Relaxed structures: P63/mmc Zr(0001) on I4/mcm RbN3(112)

11 cells of Zr(0001) on 2 of RbN3(112), with [5-4-10] along [1-10]; the film is strained by +4.6% and −2.5% in the plane and −1.0% along its normal. The learned potential PET-MAD placed the film on the substrate, for up to three pairs of terminations. DFT then relaxed up to 6 Å on each side of the interface, with the rest of the substrate held and the rest of the film rigid, and the same atoms of each slab alone.

The interface (84 N, 28 Rb and 55 Zr atoms), relaxed in r2SCAN+rVV10:
167
Lattice="0 8.8459 0 -11.5056 0 0 0 0 44.8" pbc="T T F"
N -11.385 6.641 6.919
N -5.632 6.641 6.919
Rb -9.56 4.462 7.347
Rb -3.807 4.462 7.347
Rb -9.56 8.815 7.349
Rb -3.807 8.815 7.349
N -6.663 1.039 7.446
N -0.911 1.039 7.446
N -6.661 2.215 7.438
N -0.908 2.215 7.438
N -6.659 3.392 7.425
N -0.906 3.392 7.425
N -6.647 6.641 7.495
N -0.894 6.641 7.495
N -7.672 6.64 8.081
N -1.919 6.64 8.081
N -9.237 2.215 9.356
N -3.484 2.215 9.356
N -10.099 2.217 10.158
N -4.346 2.217 10.158
Rb -7.208 4.433 10.222
Rb -1.455 4.433 10.222
N -10.082 5.455 10.202
N -4.329 5.455 10.202
N -10.084 6.631 10.193
N -4.331 6.631 10.193
N -10.087 7.806 10.191
N -4.335 7.806 10.191
Rb -7.212 8.84 10.227
Rb -1.459 8.84 10.227
N -10.957 2.216 10.96
N -5.204 2.216 10.96
N -6.799 6.634 12.318
N -1.047 6.634 12.318
Rb -10.585 0 13.074
Rb -4.832 0 13.074
N -7.709 1.029 13.074
N -1.956 1.029 13.074
N -7.709 2.212 13.074
N -1.956 2.212 13.074
N -7.709 3.394 13.074
N -1.956 3.394 13.074
Rb -10.585 4.423 13.074
Rb -4.832 4.423 13.074
N -7.709 6.634 13.074
N -1.956 6.634 13.074
N -8.618 6.634 13.831
N -2.866 6.634 13.831
N -10.2 2.212 15.146
N -4.447 2.212 15.146
Rb -8.233 0 15.903
Rb -2.48 0 15.903
N -11.109 2.212 15.903
N -5.357 2.212 15.903
Rb -8.233 4.423 15.903
Rb -2.48 4.423 15.903
N -11.109 5.452 15.903
N -5.357 5.452 15.903
N -11.109 6.634 15.903
N -5.357 6.634 15.903
N -11.109 7.817 15.903
N -5.357 7.817 15.903
N -6.266 2.212 16.659
N -0.513 2.212 16.659
N -7.848 6.634 17.974
N -2.095 6.634 17.974
Rb -5.881 0 18.731
Rb -0.128 0 18.731
N -8.757 1.029 18.731
N -3.004 1.029 18.731
N -8.757 2.212 18.731
N -3.004 2.212 18.731
N -8.757 3.394 18.731
N -3.004 3.394 18.731
Rb -5.881 4.423 18.731
Rb -0.128 4.423 18.731
N -8.757 6.634 18.731
N -3.004 6.634 18.731
N -9.667 6.634 19.487
N -3.914 6.634 19.487
N -11.372 2.21 20.778
N -5.405 2.212 20.856
N -6.537 5.564 21.397
N -0.792 2.226 21.501
N -0.744 5.483 21.484
N -6.451 6.731 21.532
N -0.681 6.659 21.501
N -0.619 7.834 21.522
Rb -3.441 8.772 21.493
N -6.3 2.266 21.624
Rb -3.591 4.522 21.575
Rb -9.241 0.073 21.702
Rb -9.392 4.342 21.718
N -6.364 7.896 21.68
N -1.719 2.239 22.23
N -7.185 2.317 22.398
N -9.733 6.634 23.838
N -10.163 2.085 23.873
N -3.127 6.938 23.942
Rb -1.393 4.483 24.29
Rb -6.604 4.856 24.269
Rb -0.958 0.072 24.354
Rb -5.685 0.311 24.516
N -10.123 6.74 24.942
N -10.024 1.857 25.008
N -3.122 6.992 25.135
N -4.278 3.953 25.869
N -10.427 6.779 26.107
N -9.867 1.575 26.168
N -4.749 2.76 26.398
N -6.2 2.638 26.583
N -5.753 6.589 26.589
Zr -3.776 6.974 27.15
Zr -7.981 2.182 27.474
Zr -2.892 3.74 27.549
Zr -5.876 4.644 27.457
Zr -11.261 2.874 27.7
Zr -9.169 5.348 27.746
Zr -0.644 6.08 27.651
Zr -10.19 8.574 27.681
Zr -6.96 7.643 27.799
Zr -1.814 0.548 27.922
Zr -4.86 1.268 27.92
Zr -8.223 0.306 30.12
Zr -9.305 3.353 30.088
Zr -4.082 5.073 30.086
Zr -1.955 7.35 30.117
Zr -11.361 1.033 30.207
Zr -0.892 4.266 30.16
Zr -7.191 5.741 30.181
Zr -10.326 6.721 30.165
Zr -5.041 8.159 30.226
Zr -3.008 1.929 30.292
Zr -6.2 2.673 30.285
Zr -1.811 0.49 32.733
Zr -4.949 1.294 32.733
Zr -8.087 2.098 32.733
Zr -11.225 2.902 32.733
Zr -2.857 3.706 32.733
Zr -5.995 4.511 32.733
Zr -9.133 5.315 32.733
Zr -0.765 6.119 32.733
Zr -3.903 6.923 32.733
Zr -7.041 7.727 32.733
Zr -10.179 8.531 32.733
Zr -8.337 0.22 35.324
Zr -11.475 1.024 35.324
Zr -3.107 1.829 35.324
Zr -6.245 2.633 35.324
Zr -9.383 3.437 35.324
Zr -1.015 4.241 35.324
Zr -4.153 5.045 35.324
Zr -7.291 5.85 35.324
Zr -10.429 6.654 35.324
Zr -2.061 7.458 35.324
Zr -5.199 8.262 35.324
Zr -1.818 0.468 37.731
Zr -4.956 1.272 37.731
Zr -8.093 2.076 37.731
Zr -11.231 2.88 37.731
Zr -2.864 3.684 37.731
Zr -6.002 4.489 37.731
Zr -9.139 5.293 37.731
Zr -0.772 6.097 37.731
Zr -3.91 6.901 37.731
Zr -7.048 7.705 37.731
Zr -10.185 8.509 37.731

The slab of I4/mcm RbN3(112) alone (84 N and 28 Rb atoms), relaxed in r2SCAN+rVV10:
112
Lattice="0 8.8459 0 -11.5056 0 0 0 0 34.56" pbc="T T F"
N -11.385 6.641 6.826
N -5.632 6.641 6.826
N -6.661 2.215 7.345
N -0.908 2.215 7.345
N -6.659 3.392 7.332
N -0.906 3.392 7.332
Rb -9.56 4.462 7.254
Rb -3.807 4.462 7.254
Rb -9.56 8.815 7.257
Rb -3.807 8.815 7.257
N -6.663 1.039 7.354
N -0.911 1.039 7.354
N -6.647 6.641 7.403
N -0.894 6.641 7.403
N -7.672 6.64 7.989
N -1.919 6.64 7.989
N -9.237 2.215 9.264
N -3.484 2.215 9.264
N -10.099 2.217 10.066
N -4.346 2.217 10.066
Rb -7.208 4.433 10.129
Rb -1.455 4.433 10.129
N -10.082 5.455 10.109
N -4.329 5.455 10.109
N -10.084 6.631 10.1
N -4.331 6.631 10.1
N -10.087 7.806 10.099
N -4.335 7.806 10.099
Rb -7.212 8.84 10.134
Rb -1.459 8.84 10.134
N -10.957 2.216 10.868
N -5.204 2.216 10.868
N -6.799 6.634 12.225
N -1.047 6.634 12.225
Rb -10.585 0 12.982
Rb -4.832 0 12.982
N -7.709 1.029 12.982
N -1.956 1.029 12.982
N -7.709 2.212 12.982
N -1.956 2.212 12.982
N -7.709 3.394 12.982
N -1.956 3.394 12.982
Rb -10.585 4.423 12.982
Rb -4.832 4.423 12.982
N -7.709 6.634 12.982
N -1.956 6.634 12.982
N -8.618 6.634 13.738
N -2.866 6.634 13.738
N -10.2 2.212 15.054
N -4.447 2.212 15.054
Rb -8.233 0 15.81
Rb -2.48 0 15.81
N -11.109 2.212 15.81
N -5.357 2.212 15.81
Rb -8.233 4.423 15.81
Rb -2.48 4.423 15.81
N -11.109 5.452 15.81
N -5.357 5.452 15.81
N -11.109 6.634 15.81
N -5.357 6.634 15.81
N -11.109 7.817 15.81
N -5.357 7.817 15.81
N -6.266 2.212 16.567
N -0.513 2.212 16.567
N -7.848 6.634 17.882
N -2.095 6.634 17.882
Rb -5.881 0 18.638
Rb -0.128 0 18.638
N -8.757 1.029 18.638
N -3.004 1.029 18.638
N -8.757 2.212 18.638
N -3.004 2.212 18.638
N -8.757 3.394 18.638
N -3.004 3.394 18.638
Rb -5.881 4.423 18.638
Rb -0.128 4.423 18.638
N -8.757 6.634 18.638
N -3.004 6.634 18.638
N -9.667 6.634 19.395
N -3.914 6.634 19.395
N -11.144 2.207 20.6
N -5.474 2.224 20.646
N -0.632 2.231 21.23
Rb -3.573 0.054 21.386
N -6.406 2.204 21.367
Rb -3.553 4.415 21.444
N -6.406 5.414 21.5
N -0.713 5.528 21.459
N -6.409 6.591 21.493
N -0.712 6.705 21.455
N -6.41 7.769 21.484
N -0.713 7.881 21.454
Rb -9.281 0.012 21.614
Rb -9.31 4.386 21.579
N -1.623 2.254 21.862
N -7.327 2.184 22.096
N -8.643 6.518 23.8
N -3.53 6.984 23.768
N -10.558 2.491 23.997
Rb -1.253 0.362 24.144
N -4.233 1.808 24.067
N -4.328 6.211 24.084
N -9.759 6.721 24.136
N -3.519 2.707 24.18
Rb -1.233 4.549 24.232
Rb -6.445 4.106 24.306
N -10.873 6.928 24.45
Rb -6.369 8.699 24.401
N -9.533 2.177 24.507
N -8.519 1.864 25.002
N -5.485 1.968 26.555
N -5.072 2.934 26.927

The strained slab of P63/mmc Zr(0001) alone (55 Zr atoms), relaxed in r2SCAN+rVV10:
55
Lattice="0 8.8459 0 -11.5056 0 0 0 0 23.04" pbc="T T F"
Zr -1.763 0.456 6.53
Zr -4.898 1.259 6.526
Zr -8.038 2.064 6.528
Zr -11.177 2.87 6.529
Zr -2.806 3.673 6.529
Zr -5.949 4.478 6.532
Zr -9.083 5.28 6.527
Zr -0.716 6.083 6.527
Zr -3.855 6.891 6.527
Zr -6.991 7.694 6.528
Zr -10.129 8.498 6.53
Zr -8.236 0.208 8.914
Zr -11.377 1.015 8.914
Zr -3.007 1.817 8.912
Zr -6.144 2.619 8.914
Zr -9.282 3.425 8.913
Zr -0.913 4.228 8.912
Zr -4.054 5.036 8.915
Zr -7.193 5.839 8.912
Zr -10.328 6.64 8.913
Zr -1.961 7.445 8.913
Zr -5.098 8.25 8.912
Zr -1.762 0.486 11.521
Zr -4.9 1.291 11.521
Zr -8.038 2.095 11.521
Zr -11.176 2.899 11.521
Zr -2.808 3.703 11.521
Zr -5.946 4.507 11.521
Zr -9.084 5.311 11.521
Zr -0.716 6.116 11.521
Zr -3.854 6.92 11.521
Zr -6.992 7.724 11.521
Zr -10.13 8.528 11.521
Zr -8.288 0.217 14.111
Zr -11.426 1.021 14.111
Zr -3.058 1.825 14.111
Zr -6.196 2.63 14.111
Zr -9.334 3.434 14.111
Zr -0.966 4.238 14.111
Zr -4.104 5.042 14.111
Zr -7.242 5.846 14.111
Zr -10.38 6.65 14.111
Zr -2.012 7.455 14.111
Zr -5.15 8.259 14.111
Zr -1.769 0.464 16.518
Zr -4.907 1.268 16.518
Zr -8.044 2.073 16.518
Zr -11.182 2.877 16.518
Zr -2.815 3.681 16.518
Zr -5.952 4.485 16.518
Zr -9.09 5.289 16.518
Zr -0.723 6.093 16.518
Zr -3.861 6.898 16.518
Zr -6.998 7.702 16.518
Zr -10.136 8.506 16.518
